NaLiZn3Te4 (P-43m)

This crystal was built from Na2Zn3Te4 (P-43m; itself a randomly generated crystal) by replacing 50% of the Na by Li in an ordered pattern.

How was it computed?
Structure relaxed by PBEsol in the program VASP. Also run on that structure: the hybrid HSE06 (VASP). Relaxed separately: the machine-learned potential SevenNet-0 and rSCAN (GPAW).

Computing times, on virtual CPUs of a shared server
Method | k-points | One run
PBEsol (VASP) | 4×4×4 | not given
rSCAN (GPAW) | 4×4×4 | 6.9 min on 2 CPUs
HSE06 (VASP) | 2×2×2 | not given
SevenNet-0 | n/a | under 1 s on 1 CPU
One run is the wall time to compute the 9-atom cell from scratch, at fixed geometry with those k-points, plus any analysis of its bands, orbitals and charges, which differs between methods.

Spin-orbit coupling is left out of the properties listed below, though the crystal holds Te.

What does the calculation predict?
Property | Method and value
Band gap (eV) | PBEsol gives 1.26, HSE06 gives 2.21, rSCAN gives 1.73
Formation energy (eV/atom) | PBEsol gives −0.484, SevenNet-0 gives −0.579, rSCAN gives −0.645
Volume per atom (Å³) | PBEsol gives 27.08, SevenNet-0 gives 28.48, rSCAN gives 27.63
Bulk modulus (GPa) | PBEsol gives 35, SevenNet-0 gives 31
Harmonic-mean electron mass (m_e) | PBEsol gives 0.110
Harmonic-mean hole mass (m_e) | PBEsol gives 0.25
Shear modulus (GPa) | PBEsol gives 17, SevenNet-0 gives 13

In PBEsol the gap is direct; the valence edge is mainly Te p; the conduction edge is mainly Zn s and Te s.

What is known of its stability?
At 0 K, PBEsol finds no imaginary vibration at the zone centre. Its PBEsol energy of mixing from Na2Zn3Te4 and Li2Zn3Te4 in the P-43m structure is +5 meV/atom.

Where are the atoms?
data_NaLiZn3Te4
_symmetry_space_group_name_H-M 'P-43m'
_symmetry_Int_Tables_number 215
_cell_length_a 6.246
_cell_length_b 6.246
_cell_length_c 6.246
_cell_angle_alpha 90
_cell_angle_beta 90
_cell_angle_gamma 90
loop_
_atom_site_label
_atom_site_fract_x
_atom_site_fract_y
_atom_site_fract_z
Li1 0.5 0.5 0.5
Na1 0 0 0
Zn1 0 0 0.5
Te1 0.2578 0.2578 0.7422

Li has 4 Te at 2.62 Å.